Relaxed structures from a DFT study of SiHOCH3 adsorbed on Si-terminated NbSi2(10-12)

They can include metastable forms and reference structures, such as a clean host or a free molecule. Learned potentials proposed many of the starting structures, and made any amorphous part.

A slab (CH4Nb27OSi61), relaxed in rev-vdW-DF2 with the first 45 atoms held:
94
Lattice="14.3393 0 0 -4.658 10.7008 0 0 0 25" pbc="T T F"
Si 10.837 1.617 6
Si 6.56 2.243 6.037
Si -0.275 5.184 6
Si 9.787 5.81 6.037
Si 2.952 8.751 6
Si -1.325 9.377 6.037
Si 13.782 0.504 6.487
Si 2.67 4.071 6.487
Si 5.897 7.638 6.487
Nb 8.364 0.541 6.881
Si 4.105 1.081 6.863
Nb 11.592 4.108 6.881
Si 7.332 4.648 6.863
Nb 0.479 7.674 6.881
Si 10.559 8.215 6.863
Nb 0.284 2.986 7.313
Nb 3.511 6.553 7.313
Nb 6.738 10.12 7.313
Nb 1.702 0.082 7.744
Nb 4.929 3.648 7.744
Nb 8.156 7.215 7.744
Si 9.119 3.031 7.763
Si -1.993 6.598 7.763
Si 1.234 10.165 7.763
Si 12.238 1.901 8.138
Si 1.126 5.468 8.138
Si 4.353 9.035 8.138
Si 6.803 2.023 8.588
Si 2.526 2.649 8.626
Si 10.03 5.59 8.588
Si 5.753 6.216 8.626
Si -1.082 9.157 8.588
Si 8.981 9.783 8.626
Si 9.748 0.911 9.076
Si -1.364 4.478 9.076
Si 1.863 8.045 9.076
Nb 4.331 0.947 9.47
Si 0.071 1.487 9.451
Nb 7.558 4.514 9.47
Si 3.298 5.054 9.451
Nb 10.785 8.081 9.47
Si 6.525 8.621 9.451
Nb 10.589 3.393 9.901
Nb -0.523 6.96 9.901
Nb 2.704 10.526 9.901
Nb 12.008 0.488 10.311
Si 5.079 3.421 10.313
Nb 0.89 4.057 10.302
Nb 4.115 7.614 10.317
Si -2.799 10.557 10.323
Si 8.324 7.005 10.368
Si 8.232 2.304 10.706
Si 11.458 5.856 10.703
Si 0.339 9.439 10.708
Si 12.831 3.052 11.168
Si 6.029 6.013 11.157
Si 1.729 6.616 11.169
Si 9.211 9.563 11.21
Si 4.954 10.198 11.185
Si 2.72 2.434 11.255
Si 5.709 1.316 11.704
Si 8.915 4.905 11.714
Si -2.158 8.453 11.71
Nb 0.305 1.377 12.053
Nb 3.564 4.944 12.062
Nb 6.748 8.495 12.074
Si 10.461 1.899 12.225
Si -0.637 5.452 12.206
Si 2.556 9.057 12.193
Nb 3.359 0.203 12.404
Nb 6.564 3.738 12.387
Nb 9.889 7.357 12.434
Si 12.254 0.277 12.934
Nb 7.968 0.885 12.855
Si 1.179 3.819 12.938
Nb 11.187 4.473 12.868
Nb 0.102 8.021 12.867
Si 4.366 7.385 12.952
Si 4.2 2.6 13.209
Si -3.672 9.774 13.199
Si 6.371 6.061 13.542
Si 12.873 2.689 13.579
Si 8.923 3.271 13.594
Si 1.765 6.223 13.573
Si -2.116 6.847 13.614
Si 4.887 9.732 13.6
Si 1.028 10.429 13.603
H 9.249 6.674 14.164
Si 8.069 7.789 14.182
O 8.077 8.218 15.77
H 6.587 9.651 16.101
H 6.112 7.952 16.445
C 6.937 8.682 16.496
H 7.243 8.81 17.542

A slab (CH4Nb27OSi61), relaxed in rev-vdW-DF2 with the first 45 atoms held:
94
Lattice="14.3393 0 0 -4.658 10.7008 0 0 0 25" pbc="T T F"
Si 10.837 1.617 6
Si 6.56 2.243 6.037
Si -0.275 5.184 6
Si 9.787 5.81 6.037
Si 2.952 8.751 6
Si -1.325 9.377 6.037
Si 13.782 0.504 6.487
Si 2.67 4.071 6.487
Si 5.897 7.638 6.487
Nb 8.364 0.541 6.881
Si 4.105 1.081 6.863
Nb 11.592 4.108 6.881
Si 7.332 4.648 6.863
Nb 0.479 7.674 6.881
Si 10.559 8.215 6.863
Nb 0.284 2.986 7.313
Nb 3.511 6.553 7.313
Nb 6.738 10.12 7.313
Nb 1.702 0.082 7.744
Nb 4.929 3.648 7.744
Nb 8.156 7.215 7.744
Si 9.119 3.031 7.763
Si -1.993 6.598 7.763
Si 1.234 10.165 7.763
Si 12.238 1.901 8.138
Si 1.126 5.468 8.138
Si 4.353 9.035 8.138
Si 6.803 2.023 8.588
Si 2.526 2.649 8.626
Si 10.03 5.59 8.588
Si 5.753 6.216 8.626
Si -1.082 9.157 8.588
Si 8.981 9.783 8.626
Si 9.748 0.911 9.076
Si -1.364 4.478 9.076
Si 1.863 8.045 9.076
Nb 4.331 0.947 9.47
Si 0.071 1.487 9.451
Nb 7.558 4.514 9.47
Si 3.298 5.054 9.451
Nb 10.785 8.081 9.47
Si 6.525 8.621 9.451
Nb 10.589 3.393 9.901
Nb -0.523 6.96 9.901
Nb 2.704 10.526 9.901
Nb 12.004 0.502 10.311
Si 5.086 3.432 10.32
Nb 0.893 4.061 10.31
Si 8.305 6.991 10.321
Nb 4.12 7.629 10.312
Si -2.8 10.567 10.328
Si 8.218 2.31 10.71
Si 11.443 5.864 10.71
Si 0.336 9.436 10.745
Si 12.835 3.068 11.184
Si 1.732 6.624 11.156
Si 9.172 9.565 11.226
Si 4.95 10.198 11.172
Si 2.726 2.435 11.253
Si 5.953 6.002 11.254
Si -2.152 8.449 11.634
Si 5.717 1.339 11.675
Si 8.936 4.904 11.713
Nb 0.306 1.379 12.033
Nb 3.54 4.942 12.043
Nb 6.764 8.519 12.039
Si 10.457 1.904 12.211
Si -0.638 5.463 12.22
Si 2.567 9.041 12.216
Nb 6.587 3.777 12.403
Nb 9.808 7.363 12.406
Nb 3.344 0.196 12.479
Nb 7.97 0.89 12.865
Nb 11.193 4.454 12.872
Si 4.378 7.386 12.944
Nb 0.107 8.009 12.939
Si 12.246 0.229 12.952
Si 1.15 3.762 12.951
Si 4.207 2.644 13.207
Si 7.413 6.206 13.211
Si -3.662 9.805 13.205
Si 1.734 6.126 13.546
Si 12.782 2.583 13.582
Si 8.916 3.3 13.606
Si -2.278 6.855 13.571
Si 4.949 9.762 13.574
Si 1.05 10.556 13.63
Si -1.498 9.181 14.521
H 0.093 8.533 14.767
O -1.668 9.404 16.142
H 2.047 0.568 16.329
H -3.68 9.84 16.532
C -2.673 10.244 16.727
H -2.492 10.259 17.808

A slab (CH4Nb27OSi61), relaxed in rev-vdW-DF2 with the first 45 atoms held:
94
Lattice="14.3393 0 0 -4.658 10.7008 0 0 0 25" pbc="T T F"
Si 10.837 1.617 6
Si 6.56 2.243 6.037
Si -0.275 5.184 6
Si 9.787 5.81 6.037
Si 2.952 8.751 6
Si -1.325 9.377 6.037
Si 13.782 0.504 6.487
Si 2.67 4.071 6.487
Si 5.897 7.638 6.487
Nb 8.364 0.541 6.881
Si 4.105 1.081 6.863
Nb 11.592 4.108 6.881
Si 7.332 4.648 6.863
Nb 0.479 7.674 6.881
Si 10.559 8.215 6.863
Nb 0.284 2.986 7.313
Nb 3.511 6.553 7.313
Nb 6.738 10.12 7.313
Nb 1.702 0.082 7.744
Nb 4.929 3.648 7.744
Nb 8.156 7.215 7.744
Si 9.119 3.031 7.763
Si -1.993 6.598 7.763
Si 1.234 10.165 7.763
Si 12.238 1.901 8.138
Si 1.126 5.468 8.138
Si 4.353 9.035 8.138
Si 6.803 2.023 8.588
Si 2.526 2.649 8.626
Si 10.03 5.59 8.588
Si 5.753 6.216 8.626
Si -1.082 9.157 8.588
Si 8.981 9.783 8.626
Si 9.748 0.911 9.076
Si -1.364 4.478 9.076
Si 1.863 8.045 9.076
Nb 4.331 0.947 9.47
Si 0.071 1.487 9.451
Nb 7.558 4.514 9.47
Si 3.298 5.054 9.451
Nb 10.785 8.081 9.47
Si 6.525 8.621 9.451
Nb 10.589 3.393 9.901
Nb -0.523 6.96 9.901
Nb 2.704 10.526 9.901
Nb 12.009 0.487 10.325
Si 5.08 3.419 10.325
Nb 0.893 4.058 10.308
Si 8.311 6.996 10.343
Nb 4.109 7.622 10.3
Si -2.79 10.557 10.321
Si 8.224 2.308 10.713
Si 11.453 5.859 10.71
Si 0.335 9.438 10.709
Si 12.829 3.062 11.179
Si 5.947 5.98 11.184
Si 1.722 6.626 11.177
Si 9.222 9.56 11.167
Si 4.952 10.211 11.191
Si 2.726 2.424 11.254
Si 5.712 1.324 11.704
Si 8.913 4.91 11.743
Si -2.173 8.434 11.727
Nb 0.301 1.383 12.043
Nb 3.532 4.942 12.037
Nb 6.759 8.5 12.098
Si 10.459 1.887 12.232
Si -0.639 5.451 12.204
Si 2.572 9.032 12.192
Nb 3.364 0.198 12.412
Nb 6.575 3.764 12.422
Nb 9.827 7.358 12.455
Si 12.294 0.302 12.942
Nb 7.964 0.877 12.863
Si 1.161 3.789 12.948
Nb 11.192 4.452 12.87
Si 4.372 7.329 12.93
Nb 0.087 8.014 12.863
Si 4.199 2.624 13.209
Si -3.683 9.827 13.17
Si 7.172 6.174 13.27
Si 12.851 2.663 13.595
Si 8.935 3.255 13.609
Si 1.683 6.153 13.572
Si -2.143 6.819 13.612
Si 4.826 9.664 13.59
Si 1.035 10.416 13.594
Si 8.349 8.537 14.113
H 9.263 7.104 14.283
O 8.278 8.824 15.726
H 7.408 10.689 16.108
H 6.289 9.29 16.195
C 7.315 9.633 16.408
H 7.514 9.539 17.483

A slab (CH4Nb27OSi61), relaxed in rev-vdW-DF2 with the first 45 atoms held:
94
Lattice="14.3393 0 0 -4.658 10.7008 0 0 0 25" pbc="T T F"
Si 10.837 1.617 6
Si 6.56 2.243 6.037
Si -0.275 5.184 6
Si 9.787 5.81 6.037
Si 2.952 8.751 6
Si -1.325 9.377 6.037
Si 13.782 0.504 6.487
Si 2.67 4.071 6.487
Si 5.897 7.638 6.487
Nb 8.364 0.541 6.881
Si 4.105 1.081 6.863
Nb 11.592 4.108 6.881
Si 7.332 4.648 6.863
Nb 0.479 7.674 6.881
Si 10.559 8.215 6.863
Nb 0.284 2.986 7.313
Nb 3.511 6.553 7.313
Nb 6.738 10.12 7.313
Nb 1.702 0.082 7.744
Nb 4.929 3.648 7.744
Nb 8.156 7.215 7.744
Si 9.119 3.031 7.763
Si -1.993 6.598 7.763
Si 1.234 10.165 7.763
Si 12.238 1.901 8.138
Si 1.126 5.468 8.138
Si 4.353 9.035 8.138
Si 6.803 2.023 8.588
Si 2.526 2.649 8.626
Si 10.03 5.59 8.588
Si 5.753 6.216 8.626
Si -1.082 9.157 8.588
Si 8.981 9.783 8.626
Si 9.748 0.911 9.076
Si -1.364 4.478 9.076
Si 1.863 8.045 9.076
Nb 4.331 0.947 9.47
Si 0.071 1.487 9.451
Nb 7.558 4.514 9.47
Si 3.298 5.054 9.451
Nb 10.785 8.081 9.47
Si 6.525 8.621 9.451
Nb 10.589 3.393 9.901
Nb -0.523 6.96 9.901
Nb 2.704 10.526 9.901
Nb 11.996 0.485 10.311
Si 5.095 3.427 10.318
Nb 0.899 4.05 10.316
Si 8.304 6.989 10.321
Nb 4.119 7.622 10.301
Si -2.788 10.568 10.386
Si 8.217 2.306 10.707
Si 11.459 5.868 10.709
Si 0.342 9.437 10.713
Si 9.251 9.565 11.105
Si 2.78 2.419 11.178
Si 12.842 3.062 11.202
Si 1.72 6.619 11.165
Si 4.953 10.184 11.169
Si 5.956 6.004 11.255
Si 5.688 1.319 11.744
Si 8.933 4.888 11.708
Si -2.182 8.453 11.695
Nb 3.539 4.946 12.04
Nb 0.291 1.353 12.117
Nb 6.796 8.523 12.065
Si 10.43 1.93 12.181
Si -0.657 5.452 12.227
Si 2.597 9.014 12.192
Nb 6.577 3.772 12.41
Nb 9.798 7.321 12.41
Nb 3.403 0.215 12.479
Si 12.206 0.256 12.945
Nb 7.975 0.889 12.857
Si 1.186 3.861 12.917
Nb 11.194 4.451 12.862
Si 4.412 7.39 12.938
Nb 0.092 8.019 12.857
Si 4.124 2.663 13.241
Si 7.423 6.168 13.219
Si 9.62 9.663 13.448
Si 12.726 2.567 13.626
Si 8.907 3.294 13.604
Si 1.784 6.257 13.581
Si -2.176 6.838 13.604
Si 4.981 9.794 13.574
Si 1.117 10.379 13.601
Si 1.81 1.435 14.191
O -2.193 10.546 14.573
H 1.789 2.092 15.54
H -1.189 9.206 15.778
C -1.57 10.235 15.832
H 3.925 0.225 16.033
H -2.324 10.316 16.629

A slab (CH4Nb27OSi61), relaxed in rev-vdW-DF2 with the first 45 atoms held:
94
Lattice="14.3393 0 0 -4.658 10.7008 0 0 0 25" pbc="T T F"
Si 10.837 1.617 6
Si 6.56 2.243 6.037
Si -0.275 5.184 6
Si 9.787 5.81 6.037
Si 2.952 8.751 6
Si -1.325 9.377 6.037
Si 13.782 0.504 6.487
Si 2.67 4.071 6.487
Si 5.897 7.638 6.487
Nb 8.364 0.541 6.881
Si 4.105 1.081 6.863
Nb 11.592 4.108 6.881
Si 7.332 4.648 6.863
Nb 0.479 7.674 6.881
Si 10.559 8.215 6.863
Nb 0.284 2.986 7.313
Nb 3.511 6.553 7.313
Nb 6.738 10.12 7.313
Nb 1.702 0.082 7.744
Nb 4.929 3.648 7.744
Nb 8.156 7.215 7.744
Si 9.119 3.031 7.763
Si -1.993 6.598 7.763
Si 1.234 10.165 7.763
Si 12.238 1.901 8.138
Si 1.126 5.468 8.138
Si 4.353 9.035 8.138
Si 6.803 2.023 8.588
Si 2.526 2.649 8.626
Si 10.03 5.59 8.588
Si 5.753 6.216 8.626
Si -1.082 9.157 8.588
Si 8.981 9.783 8.626
Si 9.748 0.911 9.076
Si -1.364 4.478 9.076
Si 1.863 8.045 9.076
Nb 4.331 0.947 9.47
Si 0.071 1.487 9.451
Nb 7.558 4.514 9.47
Si 3.298 5.054 9.451
Nb 10.785 8.081 9.47
Si 6.525 8.621 9.451
Nb 10.589 3.393 9.901
Nb -0.523 6.96 9.901
Nb 2.704 10.526 9.901
Nb 12.009 0.487 10.324
Si 5.08 3.419 10.325
Nb 0.893 4.058 10.308
Si 8.311 6.996 10.343
Nb 4.109 7.622 10.3
Si -2.79 10.556 10.322
Si 8.224 2.308 10.713
Si 11.453 5.858 10.71
Si 0.335 9.438 10.709
Si 12.829 3.061 11.179
Si 5.948 5.981 11.184
Si 1.723 6.626 11.177
Si 9.221 9.56 11.168
Si 4.951 10.211 11.191
Si 2.726 2.424 11.253
Si 5.712 1.324 11.704
Si 8.913 4.911 11.743
Si -2.171 8.434 11.727
Nb 0.302 1.383 12.043
Nb 3.532 4.941 12.037
Nb 6.758 8.499 12.098
Si 10.46 1.887 12.232
Si -0.639 5.451 12.204
Si 2.572 9.032 12.192
Nb 3.365 0.198 12.412
Nb 6.575 3.763 12.422
Nb 9.829 7.359 12.455
Si 12.294 0.302 12.941
Nb 7.964 0.877 12.864
Si 1.162 3.789 12.948
Nb 11.193 4.452 12.87
Si 4.371 7.328 12.929
Nb 0.088 8.014 12.863
Si 4.199 2.624 13.208
Si -3.681 9.826 13.168
Si 7.168 6.172 13.273
Si 12.853 2.664 13.595
Si 8.936 3.255 13.609
Si 1.684 6.153 13.572
Si -2.143 6.819 13.612
Si 4.822 9.66 13.589
Si 1.036 10.416 13.594
Si 8.339 8.519 14.115
H 9.262 7.093 14.281
O 8.27 8.819 15.726
H 7.104 10.55 15.945
H 6.302 9.009 16.403
C 7.254 9.562 16.409
H 7.591 9.695 17.445
